Relaxed structures from a DFT study of a C dangling bond (backed by three Si) near the interface of nitrided SiO2 on 4H-SiC(11-20)

They can include metastable forms and reference structures, such as a clean host or a free molecule. Learned potentials proposed many of the starting structures, and made any amorphous part.

A periodic cell (C68H3N12O60Si107, charge +1), relaxed in HSE06:
250
Lattice="10.6618 0 0 0 10.0772 0 0.2082 1.0451 27.3764" pbc="T T T"
Si 2.632 0.169 0.598
C 2.721 2.123 0.577
Si 0.949 2.882 0.644
Si 8.087 0.453 0.729
Si 9.952 5.385 0.683
Si 6.183 7.738 0.727
Si 6.259 2.846 0.792
Si 4.577 5.256 0.794
Si 0.945 7.838 0.778
N 7.852 2.161 0.927
N 0.872 4.64 0.865
N 6.207 4.593 0.913
N 4.62 7.011 0.931
N 10.019 7.134 0.912
N 1.01 9.601 0.866
C 6.444 9.6 0.97
C 0.039 2.127 2.141
C 8.936 4.671 2.133
C 3.613 9.649 2.133
Si 0.095 0.243 2.179
Si 3.566 2.741 2.211
Si 8.916 2.786 2.2
C 3.575 4.633 2.234
Si 1.81 5.267 2.216
Si 7.162 5.258 2.215
C 1.876 7.148 2.23
C 7.216 7.162 2.172
Si 3.642 7.738 2.229
Si 8.998 7.783 2.193
C 8.962 9.69 2.175
Si 5.33 0.292 2.253
C 5.343 2.149 2.261
Si 2.711 0.219 3.725
C 2.689 2.113 3.734
Si 0.914 2.751 3.735
Si 9.822 5.28 3.74
C 0.932 9.68 3.747
C 6.309 9.671 3.741
Si 8.082 0.254 3.751
C 8.061 2.151 3.758
Si 6.272 2.767 3.782
C 0.932 4.642 3.756
C 6.281 4.658 3.769
Si 4.488 5.266 3.775
C 4.519 7.169 3.775
C 9.832 7.18 3.759
Si 0.959 7.786 3.765
Si 6.298 7.776 3.751
Si 0.06 0.24 5.296
Si 5.378 0.246 5.292
C 0.047 2.131 5.279
C 5.376 2.133 5.293
Si 3.593 2.75 5.286
Si 8.939 2.761 5.303
C 3.601 4.638 5.295
C 8.938 4.649 5.277
Si 1.824 5.27 5.296
Si 7.165 5.277 5.304
C 1.842 7.168 5.291
C 7.178 7.172 5.282
Si 3.619 7.791 5.303
Si 8.951 7.797 5.296
C 3.609 9.683 5.265
C 8.946 9.687 5.282
C 2.713 2.131 6.821
C 8.044 2.136 6.828
Si 0.938 2.756 6.825
Si 6.269 2.76 6.834
C 0.94 4.644 6.824
C 6.272 4.648 6.828
Si 4.495 5.274 6.834
Si 9.83 5.278 6.825
C 4.504 7.17 6.829
C 9.837 7.173 6.821
Si 0.951 7.794 6.828
Si 6.279 7.794 6.821
C 0.946 9.683 6.827
C 6.279 9.682 6.806
Si 2.718 10.317 6.824
Si 8.055 10.321 6.826
C 1.841 7.171 8.35
C 7.173 7.173 8.342
C 5.377 2.135 8.352
C 10.711 2.131 8.355
Si 3.601 2.758 8.37
Si 8.936 2.757 8.372
C 3.605 4.646 8.359
C 8.938 4.646 8.355
Si 1.83 5.277 8.363
Si 7.165 5.28 8.364
Si 3.614 7.797 8.369
Si 8.947 7.796 8.358
C 3.609 9.687 8.354
C 8.944 9.685 8.354
Si 5.382 10.321 8.353
Si 10.719 10.316 8.376
C 2.71 2.134 9.906
C 8.041 2.135 9.903
Si 0.931 2.753 9.902
Si 6.265 2.763 9.89
C 0.938 4.642 9.889
C 6.272 4.651 9.891
Si 4.499 5.28 9.896
Si 9.824 5.274 9.899
C 4.512 7.177 9.897
C 9.842 7.169 9.88
Si 0.956 7.794 9.888
Si 6.287 7.799 9.882
C 0.947 9.683 9.916
C 6.28 9.687 9.87
Si 2.722 10.316 9.908
Si 8.056 10.319 9.898
C 5.38 2.147 11.411
C 10.702 2.127 11.429
C 8.923 4.64 11.435
C 3.619 4.656 11.424
Si 1.834 5.267 11.423
Si 7.152 5.286 11.432
C 1.853 7.174 11.401
C 7.181 7.182 11.401
Si 3.633 7.798 11.444
Si 8.967 7.799 11.417
C 3.613 9.695 11.444
C 8.942 9.691 11.43
Si 5.399 10.324 11.407
Si 8.919 2.746 11.457
Si 3.591 2.764 11.453
Si 10.718 10.308 11.473
Si 9.845 5.284 12.947
C 9.894 7.17 12.938
C 6.297 9.693 12.938
C 2.665 2.145 13.026
C 8.018 2.127 13.026
Si 0.889 2.72 12.998
Si 6.25 2.771 12.968
C 0.93 4.624 12.96
C 6.266 4.661 13.002
Si 4.481 5.29 12.986
C 4.557 7.173 13.001
Si 0.999 7.789 12.958
Si 6.323 7.798 12.961
Si 2.707 10.338 12.993
Si 8.073 10.3 13
C 0.953 9.678 13.065
N 5.22 2.142 14.233
N 2.02 7.105 14.212
N 7.331 7.138 14.248
N 10.571 2.004 14.302
N 3.489 4.626 14.29
N 9.015 9.578 14.328
Si 1.882 5.373 14.391
Si 7.245 5.383 14.45
Si 8.94 7.817 14.414
Si 5.348 10.459 14.358
Si 8.993 2.769 14.521
Si 3.643 2.876 14.457
C 9 4.671 14.53
Si 3.59 7.824 14.465
C 3.652 9.689 14.464
Si 10.599 10.332 14.554
H 3.144 10.044 15.369
O 6.344 10.126 15.572
O 0.918 5.163 15.703
O 9.647 7.115 15.72
H 8.416 2.273 15.787
O 6.461 4.945 15.79
Si 9.983 5.509 15.899
O 4.17 7.326 15.893
O 3.153 2.53 15.984
O 0.439 9.911 16.071
O 4.157 4.686 17.105
Si 5.736 5.059 17.21
Si 6.381 10.023 17.155
Si 3.339 3.329 17.402
O 9.551 5.081 17.396
Si 4.627 7.6 17.416
O 5.12 9.125 17.602
O 7.752 9.341 17.596
O 5.83 6.573 17.748
Si 0.529 9.981 17.706
O 6.401 1.418 17.765
O 0.404 1.451 18.116
O 1.906 3.581 18.071
O 6.409 4.008 18.226
O 1.942 9.428 18.263
O 4.223 2.519 18.498
O 3.42 7.339 18.453
O 10.065 9.168 18.553
Si 5.83 2.58 18.698
Si 0.943 2.673 18.999
Si 9.875 5.033 18.975
Si 8.519 9.298 19.007
O 0.439 6.039 19.324
Si 2.739 8.507 19.332
O 10.314 3.544 19.417
O 7.898 8.038 19.802
O 8.62 5.505 19.893
O 8.26 10.601 19.944
O 3.938 9.311 20.055
O 6.311 2.351 20.207
O 1.792 2.181 20.28
O 1.788 7.907 20.499
Si 0.664 6.788 20.743
Si 8.439 6.872 20.759
Si 7.201 1.226 20.95
O 9.904 7.396 21.236
O 6.134 10.177 21.448
Si 4.555 9.796 21.457
Si 2.342 1.844 21.739
O 3.731 1.049 21.822
O 1.041 5.724 21.913
O 7.471 6.632 22.025
O 8.047 1.983 22.115
O 1.175 0.978 22.473
O 4.304 8.612 22.532
O 2.647 3.166 22.631
O 9.683 4.135 22.664
Si 8.324 3.294 23.028
O 7.003 4.236 22.951
Si 0.188 5.171 23.172
Si 6.843 5.815 23.28
O 5.31 6.331 23.549
Si 4.938 7.904 23.824
O 10.192 6.377 24
O 6.39 8.556 24.055
Si 1.018 10.851 24.062
Si 2.312 3.392 24.19
O 1.212 4.553 24.251
O 10.129 10.72 24.437
O 1.897 9.6 24.541
O 8.58 2.794 24.561
O 7.687 6.01 24.664
O 1.633 2.067 24.821
O 3.598 3.724 25.102
Si 9.094 6.669 25.119
O 4.01 8.238 25.128
O 8.875 8.27 25.086
O 7.552 10.543 25.056
Si 8.894 1.346 25.174
Si 7.424 8.952 25.19
Si 2.852 9.178 25.765
Si 4.044 3.967 26.623
O 9.522 6.134 26.593
O 6.87 8.451 26.622
O 3.402 10.486 26.631
O 9.178 1.337 26.772
H 0.416 3.616 26.787
O 1.903 8.375 26.806
O 5.594 3.432 26.858
O 4.125 5.591 26.86

A periodic cell (C136H7N24O120Si214, charge +1), relaxed in HSE06:
501
Lattice="10.6618 10.0772 0 -10.6618 10.0772 0 0.2082 1.0451 27.3764" pbc="T T T"
Si -8.025 10.243 0.609
Si 2.629 10.248 0.606
C -7.941 12.203 0.58
C 2.723 12.203 0.581
Si 0.952 2.883 0.65
Si -0.71 5.389 0.689
Si 6.184 7.739 0.732
Si -4.462 7.813 0.725
C -4.36 9.686 0.716
Si -2.648 10.477 0.737
Si 8.086 10.535 0.733
Si 0.946 12.957 0.651
Si -0.71 15.461 0.69
Si 4.577 5.259 0.8
Si 0.941 7.841 0.783
Si -4.402 12.919 0.797
Si 6.261 12.934 0.799
Si 4.59 15.357 0.794
Si 0.943 17.916 0.784
N -4.45 4.597 0.918
N 0.873 4.641 0.869
N -6.032 7.028 0.925
N 4.62 7.016 0.933
N -0.643 7.134 0.916
N -9.656 9.602 0.868
N 1.01 9.602 0.87
N -2.817 12.225 0.928
N 7.854 12.241 0.93
N -4.456 14.676 0.913
N 0.872 14.718 0.867
N -0.646 17.212 0.915
C 6.447 9.601 0.974
C 0.039 2.127 2.145
C -1.726 4.672 2.136
C -7.044 9.654 2.136
C 3.615 9.651 2.138
C 0.039 12.203 2.143
C -1.728 14.743 2.133
Si 0.096 0.244 2.182
Si -1.743 2.792 2.203
C 3.575 4.633 2.238
Si -3.497 5.285 2.213
Si 1.813 5.268 2.219
C 1.876 7.15 2.233
C -3.453 7.168 2.163
C 7.217 7.162 2.176
Si -7.011 7.747 2.22
Si 3.642 7.741 2.232
Si -1.678 7.796 2.192
C -1.699 9.698 2.165
C 8.96 9.691 2.177
Si -5.286 10.335 2.211
Si 0.073 10.314 2.182
Si -7.085 12.812 2.215
Si -1.755 12.846 2.188
Si 3.569 12.825 2.213
C 3.58 14.716 2.232
Si -3.501 15.333 2.215
Si 1.815 15.347 2.215
C 1.878 17.227 2.231
Si -1.665 17.86 2.196
Si 5.332 10.371 2.258
C -5.32 12.218 2.258
C 5.345 12.228 2.265
Si 0.918 2.751 3.736
Si -0.84 5.285 3.738
Si -4.361 7.796 3.741
C -4.376 9.688 3.736
C 0.937 9.684 3.747
C 6.309 9.672 3.746
Si -7.94 10.292 3.717
Si -2.594 10.322 3.741
Si 2.708 10.297 3.728
C -7.973 12.189 3.736
C 2.69 12.192 3.736
Si 0.912 12.826 3.732
Si -0.841 15.353 3.736
C 0.932 4.643 3.759
C -4.378 4.661 3.769
Si 4.49 5.264 3.776
C -6.142 7.172 3.775
C -0.829 7.183 3.758
C 4.52 7.169 3.778
Si 0.956 7.79 3.765
Si 6.298 7.776 3.753
C -9.729 9.681 3.75
Si 8.081 10.333 3.753
C -2.601 12.225 3.759
C 8.062 12.229 3.76
Si -4.393 12.834 3.773
Si 6.273 12.852 3.783
C -4.38 14.733 3.771
C 0.933 14.719 3.756
Si 4.493 15.351 3.772
C -0.829 17.256 3.76
Si 0.962 17.864 3.763
Si 0.062 0.24 5.294
C 0.047 2.131 5.281
Si -1.722 2.764 5.303
C 3.601 4.636 5.297
C -1.724 4.65 5.278
Si -3.497 5.285 5.3
Si 1.825 5.27 5.294
C -3.485 7.176 5.28
C 1.843 7.168 5.292
C 7.179 7.171 5.284
Si -7.04 7.793 5.298
Si -1.712 7.799 5.293
Si 3.618 7.792 5.303
C -7.051 9.682 5.268
C -1.718 9.687 5.281
C 3.611 9.684 5.268
C 8.947 9.686 5.284
Si -5.269 10.313 5.278
Si 0.057 10.315 5.291
Si 5.378 10.324 5.294
C -5.284 12.208 5.294
C 0.047 12.208 5.28
C 5.378 12.211 5.294
Si -7.065 12.823 5.284
Si -1.726 12.834 5.297
Si 3.594 12.83 5.284
C -1.723 14.724 5.278
C 3.603 14.716 5.295
Si 1.826 15.348 5.293
Si -3.497 15.351 5.302
C 1.843 17.245 5.292
Si -1.709 17.873 5.295
Si 0.94 2.756 6.824
C -4.389 4.648 6.828
C 0.94 4.643 6.826
Si -0.832 5.28 6.822
Si 4.496 5.272 6.832
C -6.156 7.171 6.83
C -0.824 7.173 6.822
C 4.506 7.17 6.831
Si -4.381 7.797 6.817
Si 0.95 7.794 6.826
Si 6.279 7.793 6.82
C -9.715 9.683 6.829
C -4.386 9.685 6.813
C 0.946 9.683 6.828
C 6.28 9.682 6.809
Si -7.94 10.314 6.819
Si -2.609 10.318 6.822
Si 2.717 10.316 6.822
Si 8.056 10.321 6.825
C -7.948 12.207 6.823
C -2.617 12.212 6.83
C 2.714 12.208 6.822
C 8.045 12.213 6.83
Si -4.394 12.834 6.828
Si 0.937 12.832 6.821
Si 6.27 12.839 6.832
C -4.389 14.723 6.829
C 0.941 14.72 6.824
Si -0.831 15.354 6.822
Si 4.496 15.353 6.831
C -0.823 17.249 6.822
Si 0.952 17.871 6.825
C -3.489 7.173 8.343
C 7.174 7.172 8.344
Si -5.275 10.318 8.35
C 0.05 2.131 8.356
Si -1.725 2.757 8.37
C -1.724 4.645 8.355
C 3.605 4.645 8.36
Si -3.497 5.281 8.361
Si 1.83 5.276 8.361
C 1.842 7.17 8.351
Si -7.046 7.797 8.365
Si -1.714 7.796 8.355
Si 3.615 7.796 8.367
C -7.052 9.686 8.356
C -1.718 9.685 8.355
C 3.61 9.686 8.355
C 8.944 9.685 8.356
Si 0.056 10.315 8.373
Si 5.383 10.321 8.351
C -5.284 12.211 8.353
C 0.05 12.207 8.355
C 5.378 12.212 8.352
Si -7.059 12.833 8.367
Si -1.726 12.832 8.368
Si 3.602 12.835 8.366
C -1.723 14.721 8.355
C 3.606 14.723 8.359
Si -3.497 15.355 8.362
Si 1.83 15.353 8.36
C 1.842 17.247 8.35
Si -1.713 17.872 8.356
Si 0.059 20.393 8.373
Si 0.932 2.752 9.9
C -4.389 4.65 9.891
C 0.938 4.64 9.89
Si -0.837 5.273 9.896
Si 4.499 5.279 9.893
C -6.149 7.176 9.897
C -0.819 7.168 9.881
C 4.513 7.176 9.898
Si -4.373 7.799 9.879
Si 0.957 7.792 9.886
Si 6.288 7.798 9.88
C -9.714 9.682 9.917
C -4.383 9.687 9.874
C 0.948 9.682 9.916
C 6.28 9.686 9.871
Si -7.938 10.314 9.905
Si -2.606 10.317 9.895
Si 2.722 10.314 9.906
Si 8.056 10.318 9.896
C -7.951 12.21 9.908
C -2.62 12.21 9.903
C 2.711 12.21 9.907
C 8.041 12.211 9.903
Si -4.396 12.838 9.887
Si 0.931 12.828 9.899
Si 6.266 12.839 9.887
C -4.389 14.727 9.892
C 0.938 14.717 9.889
Si -0.837 15.349 9.896
Si 4.499 15.357 9.893
C -0.819 17.245 9.881
Si 0.958 17.87 9.886
C 0.041 2.126 11.43
C -1.738 4.638 11.435
C 3.619 4.655 11.424
Si -3.51 5.285 11.43
Si 1.834 5.266 11.421
C -3.48 7.18 11.402
C 1.854 7.172 11.402
C 7.182 7.18 11.402
Si -7.028 7.797 11.441
Si -1.694 7.798 11.415
Si 3.633 7.796 11.442
C -7.048 9.694 11.445
C -1.72 9.69 11.431
C 3.614 9.694 11.444
C 8.942 9.689 11.431
Si -5.262 10.322 11.406
Si 5.399 10.323 11.406
C -5.281 12.223 11.412
C 0.041 12.203 11.429
C 5.38 12.223 11.411
Si 3.592 12.84 11.45
C -1.738 14.715 11.435
C 3.619 14.732 11.424
Si 1.834 15.343 11.42
Si -3.51 15.361 11.43
C 1.854 17.249 11.401
Si -1.694 17.875 11.415
Si -1.742 2.744 11.455
Si 0.056 10.306 11.47
Si -7.07 12.84 11.451
Si -1.742 12.821 11.455
Si 0.057 20.384 11.47
Si -0.817 5.282 12.945
C -0.767 7.169 12.938
C -4.365 9.691 12.941
C 6.297 9.691 12.939
Si -0.817 15.359 12.945
C -0.767 17.246 12.938
Si 0.889 2.718 12.997
C 0.93 4.622 12.96
Si 4.482 5.288 12.984
C -6.104 7.171 13.001
C 4.558 7.171 13.002
Si -4.338 7.796 12.96
Si 1 7.787 12.956
Si 6.324 7.795 12.96
Si -7.954 10.336 12.992
Si -2.588 10.297 12.999
Si 2.707 10.336 12.992
Si 8.074 10.298 12.999
C -7.997 12.22 13.026
C -2.643 12.202 13.026
C 2.665 12.22 13.025
C 8.019 12.202 13.026
Si -4.412 12.846 12.966
Si 0.889 12.795 12.996
Si 6.25 12.847 12.966
C -4.395 14.737 13.002
C 0.93 14.699 12.959
C 6.266 14.737 13.002
Si 4.481 15.365 12.984
Si 1 17.865 12.956
C 0.953 9.676 13.066
C 0.953 19.753 13.066
N -3.33 7.137 14.249
N 2.02 7.103 14.214
N -5.441 12.217 14.235
N 5.22 12.217 14.234
N -3.33 17.214 14.249
N 2.02 17.18 14.213
N -0.09 2.001 14.303
N 3.489 4.624 14.291
N -1.647 9.576 14.329
N 9.015 9.576 14.329
N -0.09 12.079 14.302
N 3.489 14.701 14.29
Si -3.417 5.382 14.448
Si 1.883 5.371 14.389
Si -1.721 7.815 14.413
Si -5.314 10.457 14.357
Si 5.348 10.457 14.357
Si 1.883 15.449 14.389
Si -3.417 15.459 14.448
Si -1.721 17.892 14.413
Si -1.668 2.766 14.519
C -1.661 4.669 14.53
Si -7.072 7.822 14.463
Si 3.59 7.822 14.463
C -7.01 9.687 14.464
C 3.652 9.687 14.463
Si -1.668 12.843 14.519
Si -7.019 12.951 14.455
Si 3.643 12.951 14.454
C -1.661 14.746 14.53
Si -0.063 10.33 14.553
Si -0.063 20.407 14.553
H -7.518 10.041 15.369
H 3.143 10.042 15.369
O -4.32 10.123 15.575
O 6.342 10.122 15.573
O 0.918 5.161 15.704
O -1.015 7.113 15.721
O 0.919 15.238 15.703
O -1.015 17.19 15.721
O -4.199 4.945 15.791
H -2.244 12.349 15.787
H 8.416 12.349 15.786
O -4.2 15.021 15.79
Si -0.679 5.507 15.897
O -6.494 7.325 15.894
O 4.169 7.327 15.895
Si -0.678 15.584 15.898
O -7.51 12.606 15.984
O 3.151 12.605 15.983
O 0.438 9.912 16.073
O 0.439 19.987 16.074
O 4.156 4.685 17.105
O 4.156 14.76 17.104
Si -4.284 10.02 17.157
Si 6.381 10.02 17.155
Si -4.927 15.134 17.209
Si 5.735 15.134 17.209
O -1.112 5.078 17.394
Si -6.038 7.598 17.416
Si 4.627 7.599 17.417
Si -7.325 13.405 17.4
Si 3.338 13.403 17.399
O -1.11 15.156 17.395
O -5.545 9.123 17.604
O 5.121 9.124 17.606
O -2.914 9.337 17.599
O 7.752 9.338 17.596
O -4.836 6.571 17.75
O 5.83 6.571 17.747
Si 0.528 9.979 17.708
Si 0.528 20.057 17.708
O -4.263 11.493 17.765
O 6.404 11.493 17.763
O 0.404 1.449 18.12
O 1.905 3.578 18.071
O 0.411 11.525 18.123
O 1.908 13.656 18.074
O -4.255 14.083 18.225
O 6.407 14.083 18.226
O -8.721 9.428 18.269
O 1.939 9.42 18.264
O 3.422 7.336 18.456
O -6.44 12.595 18.497
O 4.224 12.591 18.494
O 3.415 17.414 18.452
O -0.6 9.168 18.554
O -0.598 19.244 18.555
Si -4.834 12.654 18.699
Si 5.83 12.653 18.697
Si 0.943 2.672 19.003
Si -0.788 5.033 18.974
Si -2.147 9.297 19.011
Si 8.517 9.294 19.009
Si 0.946 12.749 19.006
Si -0.787 15.109 18.975
O 0.438 6.039 19.322
Si -7.924 8.503 19.337
Si 2.738 8.502 19.336
O 0.438 16.116 19.326
O -0.349 3.544 19.417
O -0.347 13.62 19.417
O -2.765 8.037 19.806
O -2.767 18.111 19.802
O -2.043 5.505 19.89
O -2.405 10.602 19.944
O 8.257 10.597 19.945
O -2.043 15.58 19.892
O -6.722 9.302 20.061
O 3.933 9.31 20.059
O -4.355 12.427 20.207
O 6.308 12.424 20.205
O -8.869 12.259 20.283
O 1.795 12.264 20.289
O 1.788 7.9 20.501
O 1.786 17.98 20.502
Si 0.662 6.781 20.745
Si 0.661 16.861 20.747
Si -2.225 6.869 20.764
Si -2.226 16.945 20.761
Si -3.462 11.304 20.954
Si 7.197 11.299 20.952
O -0.758 7.393 21.236
O -0.761 17.473 21.235
O -4.528 10.175 21.448
O 6.13 10.172 21.446
Si -6.106 9.789 21.464
Si 4.55 9.793 21.462
Si -8.32 11.918 21.745
O -6.933 11.119 21.821
O 3.729 11.124 21.825
Si 2.342 11.925 21.752
O 1.037 5.712 21.909
O 1.034 15.797 21.914
O -3.193 6.627 22.027
O -3.194 16.704 22.024
O -2.615 12.063 22.112
O 8.041 12.056 22.116
O -6.35 8.606 22.539
O 4.304 8.607 22.535
O -9.489 11.052 22.474
O 1.175 11.064 22.485
O -8.01 13.238 22.635
O 2.657 13.247 22.638
O -0.984 4.126 22.655
O -0.98 14.208 22.676
O 6.998 14.31 22.944
Si -2.344 3.292 23.029
Si -2.339 13.364 23.043
O -3.658 14.311 22.957
Si 0.182 5.16 23.169
Si 0.186 15.245 23.179
Si -3.82 5.811 23.287
Si -3.819 15.889 23.287
O -5.354 6.324 23.552
O 5.31 6.331 23.552
Si -5.723 7.898 23.839
Si 4.938 7.903 23.832
O -0.472 6.365 23.995
O -0.471 16.456 24
O -4.271 8.54 24.075
O 6.39 8.556 24.056
Si -9.646 10.847 24.064
Si 1.021 10.859 24.077
Si 2.313 3.388 24.196
O 1.204 4.54 24.247
Si 2.322 13.476 24.2
O 1.218 14.635 24.253
O 10.125 10.726 24.433
O -8.775 9.59 24.539
O 1.908 9.607 24.543
O -0.525 10.728 24.454
O -2.09 12.859 24.569
O 8.574 12.872 24.56
O -2.968 5.993 24.665
O -2.972 16.09 24.666
O -9.026 12.137 24.82
O 1.645 12.15 24.828
O -3.1 10.52 25.041
O 7.55 10.543 25.049
Si -1.563 6.662 25.123
O -6.664 8.234 25.129
O 4.01 8.24 25.131
O -1.776 8.259 25.068
O -7.071 13.813 25.107
O 3.606 13.813 25.107
Si -1.565 16.75 25.124
O -1.787 18.35 25.082
Si -3.23 8.933 25.213
Si 7.424 8.954 25.193
Si -1.771 11.413 25.201
Si 8.89 11.425 25.177
Si -7.82 9.177 25.77
Si 2.853 9.182 25.774
O -1.129 6.128 26.593
O -3.754 8.399 26.639
O 6.873 8.454 26.624
O -7.279 10.491 26.623
O 3.406 10.488 26.637
Si -6.623 14.06 26.631
Si 4.049 14.054 26.634
O -1.136 16.215 26.594
H 0.415 3.618 26.794
O 1.901 8.377 26.808
O -1.497 11.411 26.79
O 9.173 11.414 26.772
O -5.072 13.546 26.847
H 0.419 13.694 26.79
O 1.889 18.45 26.806
O 4.108 5.609 26.865
O 5.597 13.514 26.863
O 4.132 15.677 26.864
H -4.689 11.075 27.2
